Relaxed surfaces of Zr3Ca2O3C2 (R-3m)

Miller indices refer to the conventional cell with roughly a = 3.4 Å, c = 40.1 Å. A slab's termination, or an adsorbate's site, needn't be the most stable one. Unless it was free, the lattice is the bulk crystal's, which may come from another functional.

A (0001) slab (4 C, 4 Ca, 6 O and 6 Zr atoms), relaxed in r2SCAN with the first 6 atoms held:
20
Lattice="3.3369 0 0 0 5.7797 0 0 0 28.6544" pbc="T T F"
Zr 0 1.927 13.168
Zr 1.668 4.816 13.168
C 1.668 0.963 14.305
C 0 3.853 14.305
Zr 0 0 15.723
Zr 1.668 2.89 15.723
Ca 0 0.225 7.724
O 1.668 5.012 8.885
O 0 1.797 9.172
Ca 0 3.804 10.049
Ca 1.668 0.985 10.381
O 1.668 2.937 11.76
O 0 5.751 11.816
C 0 1.954 17.122
C 1.668 4.793 17.15
Zr 1.668 0.946 18.303
Zr 0 3.89 18.371
O 0 0.098 19.559
O 1.668 2.725 19.738
Ca 0 1.784 21.019

A (0001) slab (2 C, 2 Ca, 3 O and 3 Zr atoms), relaxed in r2SCAN with the first 4 atoms held:
10
Lattice="3.3369 0 0 -1.6684 2.8898 0 0 0 27.2847" pbc="T T F"
O 0 0 11.672
Zr 0 1.927 13.168
C 1.668 0.963 14.305
Zr 0 0 15.723
Ca 0 0 7.468
O 0 1.927 8.899
Ca 1.668 0.963 10.295
C 0 1.927 17.069
Zr 1.668 0.963 18.461
O 0 0 19.361

A (1 0 -1 10) slab (10 C, 10 Ca, 15 O and 15 Zr atoms), relaxed in r2SCAN:
50
Lattice="3.3369 0 0 0 16.6939 0 0 0 24.6585" pbc="T T F"
Ca 0 0.039 7.491
Ca 0 13.351 7.504
C 1.668 4.978 7.63
C 1.668 8.413 7.604
O 1.668 15.051 7.637
O 1.668 1.794 7.657
O 1.668 11.679 7.726
Zr 0 3.529 7.768
Zr 0 6.709 7.76
Zr 0 9.9 7.753
O 0 0.008 9.942
O 0 3.397 9.931
C 0 10.069 9.933
O 0 13.3 9.932
Ca 1.668 14.997 9.92
Ca 1.668 1.647 9.956
Zr 1.668 5.172 9.967
C 0 6.693 10.003
Zr 1.668 8.349 10.022
Zr 1.668 11.582 10.03
Zr 0 6.798 12.248
O 1.668 1.677 12.329
Ca 0 3.376 12.329
O 1.668 5.056 12.338
Zr 0 10.024 12.329
C 1.668 11.729 12.272
O 1.668 14.992 12.32
Ca 0 16.672 12.329
C 1.668 8.319 12.386
Zr 0 13.249 12.41
Zr 1.668 8.465 14.629
Zr 1.668 11.699 14.637
Ca 1.668 1.707 14.702
O 0 3.346 14.716
Ca 1.668 5.051 14.738
O 0 6.748 14.727
C 0 9.979 14.726
C 0 13.355 14.655
Zr 1.668 14.876 14.691
O 0 16.651 14.728
O 1.668 8.369 16.932
Zr 0 10.148 16.905
Zr 0 13.339 16.899
Zr 0 16.519 16.89
O 1.668 1.56 17.001
O 1.668 4.997 17.022
C 1.668 15.07 17.029
C 1.668 11.634 17.054
Ca 0 3.315 17.167
Ca 0 6.696 17.155

A (10-17) slab (8 C, 8 Ca, 12 O and 12 Zr atoms), relaxed in r2SCAN with the first 16 atoms held:
40
Lattice="3.3369 0 0 -1.6684 15.2107 0 0 0 25.1252" pbc="T T F"
Ca 1.668 3.519 10.59
O 0 5.174 10.846
Zr 1.668 6.942 11.046
C 0 8.388 11.405
Zr 1.668 10.086 11.64
C 0 11.785 11.875
Zr 1.668 13.231 12.234
O 0 14.999 12.434
Ca 0 1.443 12.691
O 1.668 3.122 12.935
Ca 0 4.8 13.18
O 1.668 6.455 13.436
Zr 0 8.223 13.636
C 1.668 9.669 13.996
Zr 0 11.367 14.23
C 1.668 13.066 14.465
Ca 1.668 14.238 7.438
O 1.668 0.628 7.799
Ca 0 2.298 7.982
O 1.668 3.976 8.31
Zr 0 5.671 8.687
C 1.668 7.122 8.725
Zr 0 8.791 9.156
C 1.668 10.491 9.289
Zr 0 11.933 9.628
O 1.668 13.741 9.836
Ca 1.668 0.168 10.081
O 0 1.871 10.324
Zr 0 14.512 14.742
O 0 1.036 15.095
Ca 1.668 2.919 15.456
O 0 4.54 15.46
Ca 1.668 6.129 15.795
O 0 7.79 15.955
Zr 1.668 9.484 16.171
C 0 10.934 16.573
Zr 1.668 12.623 16.687
C 0 14.248 16.999
Zr 0 0.61 17.184
O 1.668 1.883 17.444
